Relaxed point defects in NbTaK2O6 (Amm2)

Each is one defect in a periodic cell, named by the atoms that it adds and removes. Nearby atoms may have rearranged, and its site needn't be the most stable one. Unless it was free, the lattice is the bulk crystal's, which may come from another functional.

One Ta vacancy (K16Nb8O48Ta7, charge -5), loosely relaxed in r2SCAN:
79
Lattice="-7.9606 5.6756 -5.688 -7.9606 5.6756 5.688 7.9606 5.6756 -5.688" pbc="T T T"
K -2.005 11.35 -8.579
Ta -3.979 8.526 -8.517
Nb 0.001 8.539 -8.461
Ta -3.98 14.179 -8.516
O 0.002 9.943 -7.166
O -3.978 9.968 -7.168
O -3.978 12.732 -7.167
O -5.963 11.347 -5.768
O -1.993 11.347 -5.768
K -5.837 8.344 -5.692
K -2.121 8.344 -5.692
K 2.008 8.482 -5.702
Ta -3.98 11.352 -5.675
K -5.836 14.357 -5.693
Nb -7.894 5.675 -5.625
Nb -0.065 5.675 -5.625
Nb -7.961 11.352 -5.603
O -7.971 7.12 -4.303
O 0.016 7.12 -4.303
O 3.982 7.075 -4.347
O -7.959 9.935 -4.334
O 0.003 9.935 -4.334
O -3.978 9.976 -4.311
O -3.978 12.723 -4.312
O -7.959 12.766 -4.335
O -7.971 15.582 -4.302
O -3.978 7.226 -4.176
K -5.826 5.674 -3.027
K -2.13 5.675 -3.027
Ta -3.978 2.889 -2.87
K 2.008 5.675 -2.891
O -9.94 8.493 -2.947
Ta -3.98 8.463 -2.871
O 1.984 8.494 -2.947
O -5.982 8.565 -2.876
O -1.975 8.565 -2.876
O -5.982 14.133 -2.878
O -9.94 14.203 -2.948
Nb 0.001 2.864 -2.773
Nb -7.961 8.488 -2.773
Nb 0.001 8.488 -2.773
K -5.957 11.351 -2.824
K -2.001 11.351 -2.824
K -10.076 11.35 -2.691
O -11.939 9.81 -1.595
O -11.939 12.891 -1.595
O 0.004 4.268 -1.479
O -7.959 7.082 -1.477
O 0.004 7.082 -1.477
O -7.953 9.918 -1.495
O -0.004 9.918 -1.495
O -3.979 9.95 -1.458
O -7.953 12.784 -1.494
O -3.979 12.752 -1.459
O -3.979 4.241 -1.425
O -3.978 7.107 -1.425
O -5.964 5.673 -0.088
O -1.992 5.673 -0.088
O -14.061 11.349 -0.081
O -5.946 11.35 -0.086
O -9.817 11.35 -0.08
O -2.012 11.351 -0.085
K -2.005 2.806 -0.014
Ta -3.98 5.677 0.01
K -5.952 8.544 -0.014
K -2.007 8.545 -0.014
K -10.082 8.682 -0.005
Ta -3.978 11.351 -0.04
Nb -7.96 5.676 0.085
O -3.978 4.261 1.338
O -3.979 7.087 1.338
O -3.978 9.952 1.339
O -7.957 7.09 1.354
O -7.945 9.906 1.386
O -11.939 9.799 1.512
O -5.977 8.528 2.74
O -9.935 8.457 2.81
K -5.843 5.674 2.995
O -7.963 7.109 4.195

One Nb vacancy (K16Nb7O48Ta8, charge -5), loosely relaxed in r2SCAN:
79
Lattice="-7.9606 5.6756 -5.688 -7.9606 5.6756 5.688 7.9606 5.6756 -5.688" pbc="T T T"
K -1.878 11.351 -8.714
Nb 0 8.612 -8.55
Ta -3.981 8.534 -8.505
Ta -3.981 14.172 -8.507
O -3.982 9.933 -7.155
O -3.982 12.771 -7.154
O 0.002 9.933 -7.124
O -5.948 11.348 -5.765
O -2.011 11.349 -5.773
Ta -4.035 5.676 -5.67
Ta 4.038 5.676 -5.67
K -6.077 8.353 -5.698
K -1.97 8.484 -5.705
K 1.971 8.485 -5.705
Ta -3.981 11.354 -5.651
K -6.078 14.352 -5.697
Nb -7.962 11.353 -5.63
O 0.001 7.097 -4.351
O -3.957 7.111 -4.288
O 3.959 7.111 -4.289
O -3.977 9.944 -4.32
O 0.002 9.937 -4.349
O -7.959 9.969 -4.315
O -7.959 12.733 -4.316
O -3.978 12.759 -4.322
O -7.959 7.226 -4.213
O -7.96 15.478 -4.213
K -6.082 5.676 -3.026
K -1.972 5.677 -2.896
K 1.974 5.677 -2.895
Nb -7.961 8.419 -2.863
O -2.023 8.51 -2.928
O 2.025 8.51 -2.929
O -9.989 8.552 -2.885
O -5.93 8.552 -2.884
O -9.989 14.149 -2.888
O -5.93 14.148 -2.887
Ta -3.979 2.858 -2.817
Nb 0 2.858 -2.784
Ta -3.98 8.497 -2.819
Nb -0.001 8.497 -2.785
K -9.935 11.352 -2.826
K -5.986 11.352 -2.827
K -1.884 11.352 -2.693
O 0.001 9.843 -1.594
O -3.976 4.257 -1.467
O 0.001 4.295 -1.475
O -3.976 7.095 -1.466
O 0.002 7.059 -1.473
O -11.926 9.916 -1.477
O -3.995 9.916 -1.477
O -7.96 9.958 -1.477
O -7.959 12.748 -1.477
O -11.926 12.789 -1.477
O -3.994 12.789 -1.476
O -7.959 7.094 -1.436
O -5.947 5.674 -0.085
O -2.011 5.673 -0.077
O -9.949 11.352 -0.061
O -5.97 11.352 -0.06
K -1.882 2.677 -0.009
Ta -3.982 5.678 0.037
K -9.931 8.545 -0.018
K -5.991 8.545 -0.017
K -1.883 8.676 -0.008
O -13.792 11.352 -0.046
Nb -7.959 11.352 -0.041
O -2.127 11.351 -0.047
Nb -7.962 5.678 0.058
O -7.959 7.091 1.338
O -7.959 9.932 1.337
O -3.98 4.269 1.367
O -3.981 7.084 1.366
O -11.918 9.919 1.4
O -4.002 9.918 1.4
O -9.983 8.515 2.756
O -5.936 8.516 2.756
K -6.076 5.677 2.996
O -7.96 7.185 4.094

One interstitial Ta atom (K16Nb8O48Ta9, charge +5), loosely relaxed in r2SCAN:
81
Lattice="-7.9606 5.6756 -5.688 -7.9606 5.6756 5.688 7.9606 5.6756 -5.688" pbc="T T T"
O -0.004 9.997 -9.992
K -2.025 11.331 -8.56
Ta -3.904 8.53 -8.412
O -0.028 9.764 -7.054
O -3.927 9.931 -7.088
O -4.02 12.775 -7.138
Ta -3.931 5.667 -5.665
O 2.017 5.786 -5.736
K -2.042 8.447 -5.679
K -5.92 8.49 -5.708
K 2.034 8.511 -5.722
Nb -0.177 11.111 -5.663
O -6.006 11.326 -5.744
Ta -4.068 11.41 -5.681
O -2.025 11.393 -5.713
K -5.947 14.225 -5.671
Nb -7.928 16.988 -5.658
Ta 4.062 5.784 -5.643
Nb 0.021 5.747 -5.545
O -7.992 7.23 -4.507
O -0.05 7.174 -4.366
O -7.98 12.829 -4.394
O -3.916 7.039 -4.292
O 4.023 7.176 -4.315
O -4.026 9.919 -4.286
O -4.003 12.729 -4.31
O 0.026 4.351 -4.236
O 4.141 4.411 -4.214
O -0.041 9.989 -4.196
O -8.002 10.073 -4.217
K -5.843 5.399 -3.121
Nb -8.148 8.578 -3.129
K -2.02 5.662 -2.867
O -5.982 8.251 -2.922
O 1.954 8.488 -2.903
Ta -3.947 8.62 -2.887
K -10.015 11.387 -2.854
O -5.954 14.146 -2.921
O -9.931 14.154 -2.901
Ta -3.922 2.841 -2.83
O 2.027 2.876 -2.772
K 2.032 5.707 -2.821
O -2.039 8.434 -2.807
O -9.99 8.531 -2.839
Ta 3.887 8.528 -2.791
K -5.944 11.338 -2.808
K -2.037 11.373 -2.826
Nb -7.923 14.092 -2.783
Nb 0.023 2.903 -2.7
Nb -0.016 8.529 -2.742
O -7.828 6.64 -1.942
O -7.948 12.623 -1.575
O -3.925 4.273 -1.515
O 0.004 7.027 -1.523
O -11.967 9.934 -1.508
O -4.031 9.927 -1.463
O -3.941 12.808 -1.472
O -0.058 4.193 -1.366
O -0.016 9.878 -1.443
O -11.887 12.782 -1.443
O -4.386 7.22 -1.348
O -7.559 9.202 -1.31
Ta -6.411 7.445 -1.118
O -5.983 5.643 -0.311
O -9.898 11.268 -0.156
K -2.051 2.865 -0.082
O -2.041 5.746 -0.105
O -13.902 11.357 -0.095
O -1.969 11.393 -0.12
Nb -0.021 5.804 -0.01
K -9.921 8.517 -0.023
K -2.053 8.57 0.033
Ta -3.954 5.66 0.078
O -7.57 7.248 0.64
K -5.728 9.107 0.585
O -11.884 9.889 1.315
O -4.033 4.281 1.373
O -4.045 7.103 1.375
O -9.912 8.449 2.685
K -5.958 5.729 2.825
O -7.951 7.01 4.033

One interstitial Nb atom (K16Nb9O48Ta8, charge +5), loosely relaxed in r2SCAN:
81
Lattice="-7.9606 5.6756 -5.688 -7.9606 5.6756 5.688 7.9606 5.6756 -5.688" pbc="T T T"
Nb 0.031 11.317 -11.342
O -0.004 9.994 -9.993
K -2.025 11.329 -8.563
Ta -3.906 8.532 -8.416
O -0.022 9.776 -7.062
O -3.93 9.931 -7.09
O -4.021 12.774 -7.139
Ta -3.932 5.667 -5.667
O 2.017 5.787 -5.736
K -2.037 8.449 -5.684
K -5.923 8.49 -5.711
K 2.033 8.508 -5.723
Nb -0.183 11.115 -5.653
O -6.005 11.324 -5.744
Ta -4.066 11.41 -5.684
O -2.03 11.39 -5.715
K -5.947 14.225 -5.671
Ta 4.059 5.781 -5.644
Nb 0.019 5.744 -5.549
O -7.984 7.221 -4.49
O -0.048 7.171 -4.365
O -7.979 12.828 -4.393
O -3.919 7.045 -4.297
O 4.021 7.174 -4.315
O -4.022 9.921 -4.287
O -4.003 12.729 -4.311
O 0.021 4.352 -4.235
O 4.135 4.407 -4.216
O -0.043 9.983 -4.196
O -8.004 10.071 -4.223
K -5.846 5.405 -3.12
Nb -8.147 8.59 -3.118
K -2.022 5.661 -2.867
O -5.98 8.266 -2.928
O 1.956 8.488 -2.905
Ta -3.937 8.619 -2.892
K -10.011 11.389 -2.852
O -5.954 14.148 -2.922
O -9.932 14.155 -2.902
Ta -3.923 2.838 -2.831
O 2.025 2.874 -2.774
K 2.031 5.705 -2.822
O -2.035 8.435 -2.811
O -9.991 8.526 -2.84
Ta 3.891 8.528 -2.792
K -5.946 11.339 -2.808
K -2.034 11.373 -2.824
Nb -7.922 14.096 -2.783
Nb 0.021 2.902 -2.7
Nb -0.012 8.529 -2.741
O -7.836 6.65 -1.927
O -7.948 12.63 -1.572
O -3.929 4.268 -1.511
O 0.004 7.028 -1.523
O -11.967 9.933 -1.507
O -4.031 9.918 -1.462
O -3.942 12.802 -1.474
O -0.058 4.195 -1.37
O -4.357 7.193 -1.373
O -0.014 9.879 -1.444
O -11.889 12.78 -1.448
O -7.581 9.242 -1.319
Nb -6.389 7.448 -1.12
O -5.982 5.637 -0.297
O -9.901 11.272 -0.156
K -2.046 2.86 -0.081
O -2.037 5.743 -0.103
O -13.902 11.355 -0.096
O -1.97 11.391 -0.118
Nb -0.016 5.804 -0.01
K -9.923 8.519 -0.023
K -2.05 8.569 0.032
Ta -3.943 5.652 0.076
K -5.741 9.11 0.583
O -7.59 7.237 0.675
O -11.886 9.892 1.318
O -4.029 4.279 1.376
O -4.047 7.103 1.366
O -9.915 8.448 2.687
K -5.959 5.729 2.826
O -7.953 7.012 4.04

One interstitial Nb atom (K16Nb9O48Ta8, charge +4, atomic moments summing to 0.9 μB), loosely relaxed in r2SCAN:
81
Lattice="-7.9606 5.6756 -5.688 -7.9606 5.6756 5.688 7.9606 5.6756 -5.688" pbc="T T T"
O -0.002 9.972 -9.995
K -2.031 11.321 -8.563
Ta -3.904 8.524 -8.412
O -0.036 9.757 -7.061
O -3.925 9.927 -7.092
O -4.019 12.774 -7.141
Ta -3.93 5.666 -5.659
O 2.028 5.792 -5.73
K -5.927 8.491 -5.708
K -2.026 8.453 -5.675
K 2.029 8.512 -5.72
Nb -0.15 11.142 -5.663
O -6 11.314 -5.747
Ta -4.054 11.407 -5.679
O -2.022 11.383 -5.708
K -5.951 14.21 -5.676
Nb -7.925 16.984 -5.658
Nb 0.028 5.724 -5.571
Ta 4.065 5.78 -5.642
O -7.987 7.197 -4.499
O -0.04 7.156 -4.372
O -7.98 12.802 -4.384
O -3.914 7.041 -4.3
O 4.029 7.174 -4.318
O -4.003 9.929 -4.291
O -4.007 12.734 -4.312
O 0.026 4.355 -4.23
O 4.142 4.407 -4.214
O -8.01 10.02 -4.242
O -0.027 9.989 -4.207
K -5.873 5.429 -3.089
Nb -8.113 8.532 -3.059
O -5.95 8.325 -2.983
K -2.014 5.663 -2.864
O 1.964 8.481 -2.914
Ta -3.938 8.622 -2.881
K -10.004 11.372 -2.859
O -9.934 14.143 -2.908
O -5.953 14.147 -2.921
Ta -3.928 2.84 -2.826
O 2.03 2.869 -2.765
K 2.028 5.704 -2.817
O -2.025 8.44 -2.833
O -9.997 8.542 -2.849
Ta 3.913 8.535 -2.796
K -5.951 11.326 -2.814
K -2.025 11.365 -2.833
Nb -7.925 14.102 -2.784
Nb 0.022 2.885 -2.724
Nb -0.002 8.507 -2.747
O -7.927 6.664 -1.886
O -7.947 12.619 -1.576
O -3.93 4.268 -1.518
O 0.005 7.028 -1.509
O -11.971 9.934 -1.503
O -4.016 9.932 -1.461
O -0.009 9.873 -1.452
O -3.936 12.804 -1.471
O -0.058 4.193 -1.397
O -4.35 7.207 -1.389
O -11.886 12.776 -1.445
O -7.611 9.363 -1.298
Nb -6.428 7.54 -1.138
O -5.997 5.641 -0.305
K -2.034 2.871 -0.065
O -2.053 5.739 -0.104
O -13.902 11.349 -0.093
O -9.906 11.268 -0.149
O -1.969 11.383 -0.123
Nb -0.024 5.758 0.017
K -9.93 8.514 -0.027
K -2.042 8.558 0.027
Ta -3.981 5.674 0.065
K -5.726 9.104 0.596
O -7.612 7.266 0.716
O -11.898 9.893 1.325
O -4.043 4.29 1.369
O -4.046 7.109 1.37
O -9.918 8.445 2.682
K -5.959 5.722 2.823
O -7.952 7.01 4.042

O in place of one K atom (K15Nb8O49Ta8, charge -3), loosely relaxed in r2SCAN:
80
Lattice="-7.9606 5.6756 -5.688 -7.9606 5.6756 5.688 7.9606 5.6756 -5.688" pbc="T T T"
Ta -3.967 8.518 -8.508
Nb 0.023 8.563 -8.481
K -1.999 11.352 -8.536
O -3.991 9.929 -7.167
O -0.053 9.917 -7.16
O -3.99 12.774 -7.165
O -5.957 11.349 -5.777
O -2.015 11.349 -5.773
Ta -3.967 5.677 -5.658
Ta 4.098 5.677 -5.676
O 5.958 5.675 -5.658
K -5.963 8.522 -5.694
K -1.975 8.498 -5.691
K 1.986 8.498 -5.696
K -5.962 14.181 -5.695
Nb 0.051 5.677 -5.635
Nb -7.971 11.353 -5.61
Ta -3.979 11.354 -5.648
Nb -7.592 5.677 -5.143
O -8.222 7.393 -4.422
O -8.221 15.308 -4.424
O -3.968 7.115 -4.341
O -0.012 7.097 -4.344
O 3.97 7.099 -4.309
O -3.982 9.942 -4.324
O -0.013 9.947 -4.34
O -7.961 9.986 -4.309
O -7.962 12.716 -4.31
O -3.982 12.761 -4.326
O -6.581 5.676 -3.686
K -1.98 5.676 -2.873
K 1.99 5.676 -2.871
O -2.022 8.525 -2.92
O 1.998 8.527 -2.925
O -9.993 8.568 -2.873
O -5.961 8.576 -2.927
O -9.993 14.132 -2.875
O -5.962 14.124 -2.93
Ta -4.001 2.887 -2.827
Ta -11.927 8.513 -2.822
Nb -7.937 8.466 -2.795
Ta -4 8.467 -2.829
K -9.943 11.352 -2.837
K -5.966 11.352 -2.825
K -1.939 11.352 -2.764
Nb 0.004 2.796 -2.724
Nb 0.005 8.558 -2.725
O -3.981 4.247 -1.476
O -0.004 4.263 -1.49
O -8.011 7.11 -1.471
O -3.981 7.105 -1.474
O -0.004 7.089 -1.488
O -11.911 9.913 -1.48
O -7.973 9.936 -1.502
O -3.976 9.922 -1.481
O 0.027 9.903 -1.457
O -11.911 12.79 -1.479
O -7.971 12.767 -1.5
O -3.976 12.782 -1.48
O -13.82 11.35 -0.396
O -5.973 5.673 -0.071
O -2.023 5.674 -0.098
K -2.046 8.491 -0.05
O -9.975 11.35 -0.081
O -5.96 11.35 -0.064
K -2.046 2.862 -0.049
Nb -7.948 5.677 0.045
Ta -4.009 5.677 -0.002
K -9.936 8.53 -0.003
K -5.975 8.531 -0.008
O -3.997 4.271 1.348
O -7.975 7.08 1.346
O -3.997 7.081 1.347
O -11.929 9.913 1.347
O -7.97 9.931 1.344
O -3.989 9.929 1.379
K -5.983 5.676 2.783
O -9.983 8.499 2.766
O -5.963 8.497 2.761
O -7.933 7.126 4.231

O in place of one K atom (K15Nb8O49Ta8, charge -2, atomic moments summing to 0.9 μB), loosely relaxed in r2SCAN:
80
Lattice="-7.9606 5.6756 -5.688 -7.9606 5.6756 5.688 7.9606 5.6756 -5.688" pbc="T T T"
Ta -3.96 8.511 -8.502
Nb 0.033 8.548 -8.487
K -1.996 11.35 -8.51
O -3.974 9.924 -7.17
O -0.052 9.896 -7.155
O -3.974 12.776 -7.168
O -5.947 11.348 -5.782
O -2.006 11.346 -5.763
Ta 4.036 5.677 -5.663
O 6.005 5.674 -5.65
K -5.924 8.537 -5.705
K -1.973 8.502 -5.692
K 1.99 8.507 -5.696
K -5.93 14.166 -5.705
Ta -3.986 5.677 -5.635
Nb 0.023 5.676 -5.633
Nb -7.961 11.35 -5.601
Ta -3.969 11.352 -5.641
Nb -7.856 5.681 -5.399
O -8.012 7.482 -4.56
O -8.006 15.247 -4.536
O -3.97 7.104 -4.328
O 0.01 7.089 -4.344
O 3.977 7.09 -4.318
O -3.974 9.94 -4.319
O 0.005 9.941 -4.344
O -7.955 10.003 -4.287
O -7.956 12.701 -4.29
O -3.974 12.761 -4.321
O -7.293 5.728 -3.558
K -1.976 5.675 -2.858
K 1.991 5.675 -2.857
O -9.972 8.526 -2.919
O -2.003 8.512 -2.931
O 2.008 8.521 -2.923
O -5.943 8.562 -2.9
O -5.943 14.132 -2.904
O -9.973 14.166 -2.919
Ta -3.989 2.879 -2.814
Ta -11.917 8.517 -2.814
Nb -7.922 8.477 -2.793
Ta -3.984 8.474 -2.813
K -9.942 11.35 -2.838
K -5.955 11.351 -2.832
K -1.968 11.351 -2.816
Nb 0.006 2.799 -2.739
Nb 0.01 8.551 -2.739
O -3.964 4.242 -1.468
O 0.004 4.241 -1.482
O -3.962 7.109 -1.466
O 0.005 7.108 -1.481
O -11.925 9.922 -1.475
O -7.961 9.937 -1.507
O -3.941 9.925 -1.473
O 0.007 9.946 -1.49
O -11.926 12.778 -1.474
O -7.958 12.769 -1.498
O -3.943 12.776 -1.472
O -8.019 7.145 -1.446
O -13.889 11.345 -0.196
O -5.962 5.674 -0.08
O -2.012 5.673 -0.093
O -9.97 11.348 -0.069
O -5.931 11.347 -0.078
K -2.037 2.87 -0.031
Nb -7.939 5.676 0.042
Ta -3.997 5.677 0.007
K -9.935 8.524 -0.003
K -5.969 8.519 -0.006
K -2.026 8.486 -0.028
O -7.957 7.078 1.348
O -7.95 9.932 1.342
O -3.991 4.27 1.357
O -3.991 7.081 1.356
O -11.93 9.922 1.362
O -3.981 9.935 1.371
K -5.967 5.675 2.835
O -9.964 8.508 2.758
O -5.953 8.499 2.765
O -7.952 7.077 4.198

O in place of one Ta atom (K16Nb8O49Ta7, charge -1), loosely relaxed in r2SCAN:
80
Lattice="-7.9606 5.6756 -5.688 -7.9606 5.6756 5.688 7.9606 5.6756 -5.688" pbc="T T T"
Ta -3.982 8.482 -8.474
Nb -0.02 8.546 -8.495
K -1.987 11.35 -8.542
Ta 3.978 8.418 -8.419
O 0.012 9.932 -7.179
O -3.981 9.965 -7.165
O -3.982 12.736 -7.164
O -5.961 11.347 -5.761
O -2.003 11.348 -5.763
Nb -7.956 5.675 -5.665
Nb -0.026 5.675 -5.664
K -5.927 8.423 -5.72
K -2.037 8.426 -5.719
K 1.979 8.512 -5.688
Ta -3.986 11.353 -5.71
K -5.929 14.279 -5.719
Ta 3.971 5.676 -5.568
Nb -7.966 11.352 -5.61
Nb -0.005 11.351 -5.611
O -4.022 5.671 -5.109
O -3.974 4.572 -4.372
O -3.971 6.768 -4.368
O -8.015 7.108 -4.332
O 0.045 7.11 -4.33
O 3.983 7.09 -4.343
O -7.95 9.933 -4.336
O -3.98 9.897 -4.334
O -0.015 9.931 -4.338
O -7.95 12.769 -4.338
O -3.982 12.801 -4.334
O -8.013 15.593 -4.331
O -5.909 8.435 -3.002
O -2.053 8.437 -2.999
O -5.911 14.261 -3
K -6.003 5.675 -2.857
K -1.959 5.676 -2.854
K 1.981 5.675 -2.858
O -9.941 8.507 -2.921
O 1.978 8.502 -2.926
K -5.985 11.352 -2.87
K -1.979 11.35 -2.873
O -9.941 14.191 -2.922
Nb 0.018 2.872 -2.809
Ta -11.944 8.548 -2.786
Nb -7.98 8.481 -2.809
Nb 0.018 8.479 -2.81
Ta -3.983 8.611 -2.732
K -10.032 11.352 -2.731
O -3.982 4.241 -1.5
O -0.012 4.255 -1.489
O -7.949 7.093 -1.49
O -3.982 7.109 -1.499
O -0.011 7.095 -1.487
O -11.946 9.828 -1.538
O -7.882 9.913 -1.522
O -3.976 9.945 -1.486
O -0.072 9.916 -1.521
O -7.885 12.788 -1.521
O -3.976 12.758 -1.484
O -11.944 12.874 -1.538
O -5.961 5.672 -0.087
O -2.003 5.673 -0.087
O -5.903 11.349 -0.1
O -2.044 11.348 -0.099
O -9.801 11.35 -0.054
K -1.984 2.839 0.001
Ta -3.987 5.678 0.033
K -5.98 8.516 0
K -1.987 8.512 0.001
K -9.997 8.602 -0.032
O -14.075 11.351 -0.029
O -3.982 4.26 1.337
O -3.982 7.09 1.336
O -3.977 9.934 1.346
O -7.973 7.092 1.35
O -7.917 9.915 1.358
O -10.013 8.582 2.689
O -5.983 8.518 2.761
K -5.895 5.676 2.961
O -8.031 7.11 4.168

O in place of one Ta atom (K16Nb8O49Ta7, charge -3), loosely relaxed in r2SCAN:
80
Lattice="-7.9606 5.6756 -5.688 -7.9606 5.6756 5.688 7.9606 5.6756 -5.688" pbc="T T T"
Nb -0.014 11.352 -11.321
Ta -3.988 8.489 -8.486
Nb -0.014 8.542 -8.474
K -2.011 11.351 -8.549
O -0.002 9.94 -7.163
O -3.984 9.977 -7.171
O -3.983 12.723 -7.17
O -5.958 11.348 -5.752
O -2.007 11.346 -5.752
K -5.874 8.331 -5.701
K -2.077 8.352 -5.705
K 1.988 8.505 -5.687
Ta -3.987 11.353 -5.699
K -5.874 14.368 -5.705
Nb -0.04 5.676 -5.629
Ta 3.963 5.671 -5.643
Nb -7.953 11.352 -5.592
Nb -0.018 11.351 -5.59
O -4.364 5.647 -4.642
O 3.979 7.074 -4.364
O -8.017 7.11 -4.32
O 0.048 7.114 -4.319
O -7.942 9.929 -4.329
O -3.985 9.897 -4.34
O -0.016 9.93 -4.331
O -7.939 12.775 -4.331
O -3.986 12.802 -4.341
O -8.022 15.596 -4.318
O -3.708 4.447 -4.156
O -3.76 6.903 -4.131
O -5.938 8.434 -2.976
O -5.932 14.279 -2.989
K 1.996 5.675 -2.865
O -9.942 8.495 -2.934
O -2.018 8.488 -2.942
O 1.981 8.501 -2.931
K -5.959 11.349 -2.863
K -2.017 11.349 -2.867
O -9.941 14.201 -2.93
Ta -3.983 2.845 -2.796
Nb 0.002 2.862 -2.778
K -6.042 5.681 -2.779
K -1.904 5.68 -2.819
Ta -11.95 8.539 -2.803
Nb -7.977 8.488 -2.785
Ta -3.986 8.502 -2.803
Nb -0.001 8.491 -2.778
K -10.058 11.35 -2.716
O -11.939 9.809 -1.551
O 0.009 4.265 -1.472
O -7.966 7.087 -1.473
O 0.011 7.086 -1.47
O -7.879 9.902 -1.524
O -4.002 9.884 -1.515
O -0.102 9.896 -1.52
O -7.87 12.804 -1.526
O -4.004 12.815 -1.513
O -11.943 12.891 -1.548
O -3.991 4.246 -1.42
O -3.99 7.108 -1.407
O -14.182 11.347 -0.267
O -5.913 11.348 -0.167
O -2.074 11.349 -0.194
O -9.767 11.358 -0.167
O -1.993 5.673 -0.056
K -2.002 2.832 -0.003
O -5.968 5.673 -0.048
Ta -3.983 5.679 0.03
K -5.973 8.521 -0.001
K -2.002 8.519 -0.003
K -10.032 8.67 -0.024
O -3.981 9.946 1.323
O -3.978 4.256 1.358
O -7.977 7.096 1.356
O -3.977 7.088 1.364
O -7.917 9.915 1.37
O -9.982 8.533 2.743
O -5.981 8.522 2.756
K -5.88 5.674 2.927
O -8.062 7.133 4.169

O in place of one Ta atom (K16Nb8O49Ta7, charge -5), loosely relaxed in r2SCAN:
80
Lattice="-7.9606 5.6756 -5.688 -7.9606 5.6756 5.688 7.9606 5.6756 -5.688" pbc="T T T"
K -2.008 11.351 -8.573
Ta -3.985 8.495 -8.509
Nb -0.002 8.536 -8.467
Ta -3.981 14.186 -8.516
O -3.983 9.949 -7.151
O -0.006 9.947 -7.168
O -3.983 12.738 -7.172
O 3.975 7.096 -7.111
O -5.97 11.359 -5.773
O -1.998 11.361 -5.772
K -5.893 8.38 -5.723
K -2.083 8.374 -5.718
K 1.997 8.483 -5.695
Ta -3.987 11.342 -5.682
K -5.88 14.339 -5.718
Nb -7.913 5.68 -5.625
Nb -0.053 5.679 -5.625
Nb -7.965 11.355 -5.611
Nb -0.009 11.355 -5.613
O -3.969 5.38 -4.511
O -7.971 7.126 -4.297
O 0.009 7.125 -4.297
O 3.974 7.075 -4.338
O -3.998 7.503 -4.312
O -7.961 9.94 -4.334
O -0.005 9.94 -4.335
O -3.982 10.07 -4.269
O -3.985 12.741 -4.31
O -7.969 12.767 -4.337
O -7.973 15.582 -4.301
K -5.909 5.691 -2.959
K -2.045 5.689 -2.944
K 2.001 5.675 -2.885
O -9.947 8.503 -2.948
O 1.979 8.504 -2.946
O -1.976 8.567 -2.856
O -5.987 14.121 -2.877
O -9.949 14.197 -2.943
Nb -0.009 2.859 -2.78
Nb -7.96 8.497 -2.776
Ta -3.981 8.507 -2.844
Nb -0.002 8.497 -2.778
O -5.992 8.574 -2.845
K -5.977 11.342 -2.817
K -1.99 11.343 -2.818
Ta -3.987 14.11 -2.823
K -10.071 11.347 -2.732
O -11.945 9.815 -1.596
O -11.946 12.857 -1.61
O -3.984 4.244 -1.484
O 0 4.269 -1.48
O -7.972 7.087 -1.473
O -3.982 7.089 -1.472
O 0.005 7.086 -1.474
O -7.952 9.919 -1.493
O -0.022 9.918 -1.494
O -3.983 10.004 -1.459
O -7.937 12.792 -1.496
O -14.1 11.363 -0.157
O -9.785 11.374 -0.165
O -5.97 5.672 -0.1
O -1.997 5.671 -0.099
O -5.937 11.357 -0.085
O -2.03 11.363 -0.085
K -2.004 2.808 -0.007
Ta -3.987 5.664 -0.018
K -5.96 8.541 -0.012
K -2.008 8.541 -0.012
K -10.052 8.668 -0.03
Ta -3.984 11.328 0.007
O -3.983 4.256 1.312
O -3.984 7.087 1.309
O -7.958 7.091 1.35
O -7.961 9.906 1.387
O -3.98 9.942 1.352
O -11.946 9.672 1.461
O -5.979 8.526 2.742
O -9.943 8.443 2.816
K -5.859 5.67 2.959
O -7.984 7.114 4.192

O in place of one Ta atom (K16Nb8O49Ta7, charge -2, atomic moments summing to 0.9 μB), loosely relaxed in r2SCAN:
80
Lattice="-7.9606 5.6756 -5.688 -7.9606 5.6756 5.688 7.9606 5.6756 -5.688" pbc="T T T"
Nb -0.01 11.351 -11.328
Ta -3.983 8.484 -8.474
Nb -0.015 8.541 -8.483
K -1.994 11.351 -8.543
Ta 3.977 8.455 -8.437
O 0.008 9.939 -7.176
O -3.982 9.969 -7.167
O -3.982 12.732 -7.164
O -5.96 11.348 -5.76
O -2.004 11.348 -5.761
K -5.912 8.388 -5.714
K -2.052 8.391 -5.713
K 1.985 8.51 -5.685
Ta -3.985 11.353 -5.702
K -5.914 14.312 -5.712
Nb 0 5.676 -5.639
Ta 3.976 5.676 -5.584
Nb -7.962 11.352 -5.609
Nb -0.008 11.352 -5.61
O -4.002 5.672 -5.04
O -3.959 4.531 -4.294
O -3.958 6.812 -4.29
O -8.028 7.113 -4.325
O 0.06 7.114 -4.324
O 3.979 7.09 -4.348
O -7.949 9.932 -4.337
O -3.982 9.896 -4.339
O -0.014 9.93 -4.34
O -7.949 12.77 -4.339
O -3.983 12.802 -4.34
O -8.027 15.589 -4.323
O -5.92 8.437 -2.992
O -2.043 8.441 -2.988
O -5.92 14.26 -2.992
K -5.998 5.675 -2.873
K -1.957 5.675 -2.865
K 1.989 5.675 -2.856
O -9.944 8.508 -2.918
O 1.98 8.507 -2.921
K -5.974 11.352 -2.872
K -1.993 11.35 -2.874
O -9.944 14.191 -2.92
Nb 0.009 2.865 -2.796
Ta -11.944 8.544 -2.789
Nb -7.975 8.487 -2.797
Nb 0.009 8.487 -2.797
Ta -3.984 8.573 -2.751
K -10.033 11.352 -2.736
O -3.982 4.242 -1.472
O -0.009 4.262 -1.486
O -7.953 7.086 -1.486
O -3.982 7.107 -1.47
O -0.007 7.087 -1.484
O -11.944 9.825 -1.543
O -7.867 9.902 -1.529
O -3.984 9.916 -1.51
O -0.096 9.902 -1.529
O -7.869 12.799 -1.528
O -3.984 12.785 -1.508
O -11.943 12.875 -1.542
O -5.883 11.348 -0.166
O -2.081 11.348 -0.169
O -5.961 5.672 -0.082
O -2.002 5.673 -0.081
O -14.148 11.348 -0.143
O -9.742 11.35 -0.144
K -1.99 2.835 0.003
Ta -3.985 5.677 0.036
K -5.977 8.517 0.003
K -1.99 8.515 0.003
K -10.012 8.635 -0.026
O -3.982 4.26 1.344
O -7.974 7.093 1.348
O -3.981 7.091 1.343
O -3.98 9.935 1.341
O -7.901 9.912 1.365
O -10.004 8.579 2.698
O -5.981 8.515 2.766
K -5.894 5.675 2.952
O -8.055 7.123 4.16
